Relaxed structures: I4/mmm Ba4As2O(001) on I-42d SiO2(001)

1 cell of Ba4As2O(001) on 1 of SiO2(001), with [100] along [100]; the film is strained by −4.9% and −4.9% in the plane and +3.2% along its normal. The learned potential PET-MAD placed the film on the substrate, for up to three pairs of terminations. DFT then relaxed up to 6 Å on each side of the interface, with the rest of the substrate held and the rest of the film rigid, and the same atoms of each slab alone.

The interface (6 As, 12 Ba, 23 O and 10 Si atoms), relaxed in r2SCAN+rVV10:
51
Lattice="4.8856 0 0 0 4.8856 0 0 0 56" pbc="T T F"
O 2.179 3.161 6.707
Si 2.685 4.274 7.594
O 4.204 4.529 8.009
O 1.787 0.417 8.453
Si 0.332 0.199 9.133
O 4.628 1.563 9.748
O 0.553 3.999 10.308
Si 0.057 2.606 10.941
O 3.629 2.931 11.808
O 1.199 1.95 11.872
Si 2.443 2.443 12.774
O 2.97 1.221 13.687
O 1.916 3.664 13.687
Si 2.443 0 14.599
O 1.221 0.527 15.511
O 3.664 4.359 15.511
Si 0 0 16.424
O 4.359 1.221 17.336
O 0.527 3.664 17.336
Si 0 2.443 18.248
O 1.246 1.96 19.149
O 3.696 2.926 19.209
Si 2.381 2.627 20.082
O 1.915 4.038 20.692
O 2.649 1.613 21.306
Si 2.037 0.227 21.877
O 0.606 0.478 22.559
O 3.007 4.723 23.124
O 4.869 2.936 23.499
Si 4.599 4.485 23.649
Ba 2.265 2.303 24.519
As 4.774 0.188 25.867
Ba 2.303 0.087 28.272
Ba 4.744 2.553 28.29
O 2.3 2.522 28.769
As 4.744 0.09 30.669
Ba 2.302 2.534 31.364
Ba 4.745 0.091 33.997
As 2.301 2.534 34.692
Ba 2.302 0.089 37.132
O 4.746 0.091 37.13
Ba 4.745 2.534 37.129
As 2.301 2.533 39.566
Ba 4.745 0.091 40.262
Ba 2.302 2.534 42.895
As 4.744 0.091 43.59
Ba 2.304 0.093 46.185
Ba 4.745 2.535 46.189
O 2.303 2.539 46.749
As 4.742 0.091 48.505
Ba 2.299 2.543 49.303

The strained slab of I4/mmm Ba4As2O(001) alone (6 As, 12 Ba and 3 O atoms), relaxed in r2SCAN+rVV10:
21
Lattice="4.8856 0 0 0 4.8856 0 0 0 38.4" pbc="T T F"
Ba 2.3 2.577 7.062
As 4.741 0.131 7.812
O 2.3 2.575 9.591
Ba 2.296 0.132 10.139
Ba 4.741 2.574 10.136
As 4.743 0.13 12.733
Ba 2.301 2.573 13.429
Ba 4.743 0.13 16.061
As 2.3 2.573 16.756
Ba 2.301 0.129 19.196
O 4.745 0.13 19.195
Ba 4.744 2.573 19.193
As 2.3 2.572 21.631
Ba 4.743 0.13 22.326
Ba 2.301 2.573 24.959
As 4.743 0.13 25.654
Ba 2.303 0.132 28.249
Ba 4.744 2.574 28.253
O 2.302 2.578 28.813
As 4.741 0.131 30.57
Ba 2.298 2.582 31.367
